Relaxed structures from a DFT study of a single Rh adatom on Rh(111) with Zr in a quarter of its top layer

They can include metastable forms and reference structures, such as a clean host or a free molecule. Learned potentials proposed many of the starting structures, and made any amorphous part.

A clean slab (Rh60Zr4, net moment 5.2 μB), relaxed in r2SCAN+rVV10 with the first 32 atoms held:
64
Lattice="10.7147 0 0 5.3573 9.2792 0 0 0 22.1" pbc="T T F"
Rh 1.339 0.773 2
Rh 4.018 0.773 2
Rh 6.696 0.773 2
Rh 9.375 0.773 2
Rh 2.678 3.093 2
Rh 5.357 3.093 2
Rh 8.036 3.093 2
Rh 10.714 3.093 2
Rh 4.018 5.413 2
Rh 6.696 5.413 2
Rh 9.375 5.413 2
Rh 12.054 5.413 2
Rh 5.357 7.732 2
Rh 8.036 7.732 2
Rh 10.714 7.732 2
Rh 13.393 7.732 2
Rh 2.678 1.546 4.187
Rh 5.357 1.546 4.187
Rh 8.036 1.546 4.187
Rh 10.714 1.546 4.187
Rh 4.018 3.866 4.187
Rh 6.696 3.866 4.187
Rh 9.375 3.866 4.187
Rh 12.054 3.866 4.187
Rh 5.357 6.186 4.187
Rh 8.036 6.186 4.187
Rh 10.714 6.186 4.187
Rh 13.393 6.186 4.187
Rh 6.696 8.506 4.187
Rh 9.375 8.506 4.187
Rh 12.054 8.506 4.187
Rh 14.732 8.506 4.187
Rh 0.005 0.003 6.352
Rh 2.673 0.003 6.352
Rh 5.362 0.003 6.352
Rh 8.03 0.003 6.352
Rh 1.339 2.314 6.352
Rh 4.018 2.32 6.39
Rh 6.696 2.314 6.352
Rh 9.375 2.32 6.39
Rh 2.683 4.642 6.352
Rh 5.352 4.642 6.352
Rh 8.041 4.642 6.352
Rh 10.709 4.642 6.352
Rh 4.018 6.953 6.352
Rh 6.696 6.959 6.39
Rh 9.375 6.953 6.352
Rh 12.054 6.959 6.39
Rh 4.018 0.791 8.525
Rh 9.375 0.791 8.525
Rh 2.693 3.084 8.525
Rh 5.342 3.084 8.525
Rh 8.051 3.084 8.525
Rh 10.699 3.084 8.525
Rh 6.696 5.43 8.525
Rh 12.054 5.43 8.525
Rh 5.372 7.724 8.525
Rh 8.02 7.724 8.525
Rh 10.729 7.724 8.525
Rh 13.378 7.724 8.525
Zr 1.339 0.773 8.753
Zr 6.696 0.773 8.753
Zr 4.018 5.413 8.753
Zr 9.375 5.413 8.753

A clean slab (Rh60Zr4), relaxed in PBEsol with the first 32 atoms held:
64
Lattice="10.692 0 0 5.346 9.2596 0 0 0 22.0534" pbc="T T F"
Rh 1.336 0.771 1.996
Rh 4.009 0.771 1.996
Rh 6.682 0.771 1.996
Rh 9.355 0.771 1.996
Rh 2.672 3.086 1.996
Rh 5.346 3.086 1.996
Rh 8.019 3.086 1.996
Rh 10.692 3.086 1.996
Rh 4.009 5.401 1.996
Rh 6.682 5.401 1.996
Rh 9.355 5.401 1.996
Rh 12.028 5.401 1.996
Rh 5.346 7.716 1.996
Rh 8.019 7.716 1.996
Rh 10.692 7.716 1.996
Rh 13.365 7.716 1.996
Rh 2.672 1.543 4.178
Rh 5.346 1.543 4.178
Rh 8.019 1.543 4.178
Rh 10.692 1.543 4.178
Rh 4.009 3.858 4.178
Rh 6.682 3.858 4.178
Rh 9.355 3.858 4.178
Rh 12.028 3.858 4.178
Rh 5.346 6.173 4.178
Rh 8.019 6.173 4.178
Rh 10.692 6.173 4.178
Rh 13.365 6.173 4.178
Rh 6.682 8.488 4.178
Rh 9.355 8.488 4.178
Rh 12.028 8.488 4.178
Rh 14.701 8.488 4.178
Rh 0.004 0.003 6.338
Rh 2.668 0.003 6.338
Rh 5.35 0.003 6.338
Rh 8.014 0.003 6.338
Rh 1.336 2.309 6.338
Rh 6.682 2.309 6.338
Rh 2.677 4.633 6.338
Rh 5.341 4.633 6.338
Rh 8.023 4.633 6.338
Rh 10.687 4.633 6.338
Rh 4.009 6.939 6.338
Rh 9.355 6.939 6.338
Rh 4.009 2.315 6.37
Rh 9.355 2.315 6.37
Rh 6.682 6.945 6.37
Rh 12.028 6.945 6.37
Rh 4.009 0.788 8.501
Rh 9.355 0.788 8.501
Rh 2.687 3.078 8.501
Rh 5.331 3.078 8.501
Rh 8.033 3.078 8.501
Rh 10.677 3.078 8.501
Rh 6.682 5.418 8.501
Rh 12.028 5.418 8.501
Rh 5.36 7.708 8.501
Rh 8.004 7.708 8.501
Rh 10.706 7.708 8.501
Rh 13.35 7.708 8.501
Zr 1.336 0.771 8.727
Zr 6.682 0.771 8.727
Zr 4.009 5.401 8.727
Zr 9.355 5.401 8.727

A clean slab (Rh60Zr4), relaxed in RPBE with the first 32 atoms held:
64
Lattice="10.9002 0 0 5.4501 9.4399 0 0 0 22.4828" pbc="T T F"
Rh 1.362 0.786 2.035
Rh 4.087 0.786 2.035
Rh 6.812 0.786 2.035
Rh 9.537 0.786 2.035
Rh 2.725 3.147 2.035
Rh 5.45 3.147 2.035
Rh 8.175 3.147 2.035
Rh 10.9 3.147 2.035
Rh 4.087 5.506 2.035
Rh 6.812 5.506 2.035
Rh 9.537 5.506 2.035
Rh 12.262 5.506 2.035
Rh 5.45 7.866 2.035
Rh 8.175 7.866 2.035
Rh 10.9 7.866 2.035
Rh 13.625 7.866 2.035
Rh 2.725 1.573 4.26
Rh 5.45 1.573 4.26
Rh 8.175 1.573 4.26
Rh 10.9 1.573 4.26
Rh 4.087 3.933 4.26
Rh 6.812 3.933 4.26
Rh 9.537 3.933 4.26
Rh 12.262 3.933 4.26
Rh 5.45 6.293 4.26
Rh 8.175 6.293 4.26
Rh 10.9 6.293 4.26
Rh 13.625 6.293 4.26
Rh 6.812 8.653 4.26
Rh 9.537 8.653 4.26
Rh 12.262 8.653 4.26
Rh 14.987 8.653 4.26
Rh 0.005 0.003 6.461
Rh 2.719 0.003 6.461
Rh 5.455 0.003 6.461
Rh 8.169 0.003 6.461
Rh 1.362 2.353 6.461
Rh 4.087 2.36 6.496
Rh 6.812 2.353 6.461
Rh 9.537 2.36 6.496
Rh 2.73 4.723 6.461
Rh 5.444 4.723 6.461
Rh 8.18 4.723 6.461
Rh 10.894 4.723 6.461
Rh 4.087 7.073 6.461
Rh 6.812 7.08 6.496
Rh 9.537 7.073 6.461
Rh 12.262 7.08 6.496
Rh 4.087 0.803 8.672
Rh 9.537 0.803 8.672
Rh 2.739 3.138 8.672
Rh 5.435 3.138 8.672
Rh 8.189 3.138 8.672
Rh 10.885 3.138 8.672
Rh 6.812 5.523 8.672
Rh 12.262 5.523 8.672
Rh 5.464 7.858 8.672
Rh 8.16 7.858 8.672
Rh 10.914 7.858 8.672
Rh 13.61 7.858 8.672
Zr 1.362 0.786 8.851
Zr 6.812 0.786 8.851
Zr 4.087 5.506 8.851
Zr 9.537 5.506 8.851
